Relaxed surfaces of PtGe (Pnma)

Miller indices refer to the conventional cell with roughly a = 5.7 Å, b = 3.7 Å, c = 6.1 Å. A slab's termination, or an adsorbate's site, needn't be the most stable one. Unless it was free, the lattice is the bulk crystal's, which may come from another functional.

A (111) slab with H added as an adsorbate (16 Ge, 1 H and 16 Pt atoms), relaxed in r2SCAN with the first 16 atoms held:
33
Lattice="6.867 0 0 2.0068 6.8751 0 0 0 25.0178" pbc="T T F"
Pt 7.767 4.519 6.457
Ge 5.344 5.033 6.55
Ge 5.089 1.468 6.902
Ge 0.896 2.201 6.87
Pt 3.474 3.346 7.108
Pt 2.564 0.502 7.285
Ge 2.663 5.799 7.473
Pt 6.94 6.288 8.411
Pt 5.979 3.398 8.642
Ge 3.45 3.723 9.494
Pt 1.49 2.112 9.729
Ge 2.992 0.127 9.78
Ge 5.851 1.248 9.895
Pt 2.515 6.128 10.029
Ge 7.469 4.505 10.272
Pt 4.941 4.861 11.128
Pt 3.934 2.014 11.397
Ge 1.398 2.36 12.245
Pt 6.367 0.718 12.479
Ge 3.046 5.62 12.668
Ge 5.88 6.756 12.744
Pt 7.376 4.776 12.754
Ge 5.45 3.13 13.018
Pt 2.841 3.466 13.9
Pt 1.942 0.619 14.148
Ge 6.301 1.095 15.056
Pt 6.392 6.368 15.228
Pt 5.437 3.545 15.382
Ge 8.109 4.697 15.62
Ge 3.877 5.437 15.657
Ge 3.571 1.852 15.947
Pt 1.191 2.398 16.188
H 7.582 2.662 17.663

A (111) slab with O added as an adsorbate (16 Ge, 1 O and 16 Pt atoms), relaxed in r2SCAN with the first 16 atoms held:
33
Lattice="6.867 0 0 2.0068 6.8751 0 0 0 25.0178" pbc="T T F"
Pt 7.767 4.519 6.457
Ge 5.344 5.033 6.55
Ge 5.089 1.468 6.902
Ge 0.896 2.201 6.87
Pt 3.474 3.346 7.108
Pt 2.564 0.502 7.285
Ge 2.663 5.799 7.473
Pt 6.94 6.288 8.411
Pt 5.979 3.398 8.642
Ge 3.45 3.723 9.494
Pt 1.49 2.112 9.729
Ge 2.992 0.127 9.78
Ge 5.851 1.248 9.895
Pt 2.515 6.128 10.029
Ge 7.469 4.505 10.272
Pt 4.941 4.861 11.128
Pt 3.94 2.017 11.394
Ge 1.427 2.387 12.256
Pt 6.369 0.741 12.473
Ge 3.015 5.63 12.607
Pt 7.397 4.764 12.753
Ge 5.9 6.748 12.755
Ge 5.452 3.147 13.021
Pt 2.915 3.524 13.914
Pt 1.935 0.621 14.106
Ge 6.177 1.049 15.051
Pt 6.241 6.385 15.35
Pt 5.349 3.464 15.424
Ge 3.842 5.407 15.473
Pt 1.063 2.53 15.892
Ge 3.441 1.867 15.972
Ge 7.801 4.834 16.262
O 2.533 5.589 16.681

A (111) slab (16 Ge and 16 Pt atoms), relaxed in r2SCAN with the first 16 atoms held:
32
Lattice="6.867 0 0 2.0068 6.8751 0 0 0 25.0178" pbc="T T F"
Pt 7.767 4.519 6.457
Ge 5.344 5.033 6.55
Ge 5.089 1.468 6.902
Ge 0.896 2.201 6.87
Pt 3.474 3.346 7.108
Pt 2.564 0.502 7.285
Ge 2.663 5.799 7.473
Pt 6.94 6.288 8.411
Pt 5.979 3.398 8.642
Ge 3.45 3.723 9.494
Pt 1.49 2.112 9.729
Ge 2.992 0.127 9.78
Ge 5.851 1.248 9.895
Pt 2.515 6.128 10.029
Ge 7.469 4.505 10.272
Pt 4.941 4.861 11.128
Pt 3.929 2.012 11.39
Ge 1.394 2.376 12.244
Pt 6.355 0.747 12.488
Ge 3.022 5.632 12.622
Ge 5.876 6.749 12.741
Pt 7.376 4.769 12.791
Ge 5.418 3.152 13.027
Pt 2.883 3.486 13.87
Pt 1.927 0.598 14.103
Ge 6.197 1.082 15.043
Pt 6.294 6.378 15.241
Pt 5.389 3.537 15.408
Ge 3.777 5.412 15.61
Ge 7.968 4.685 15.653
Ge 3.517 1.856 15.972
Pt 1.092 2.367 16.056
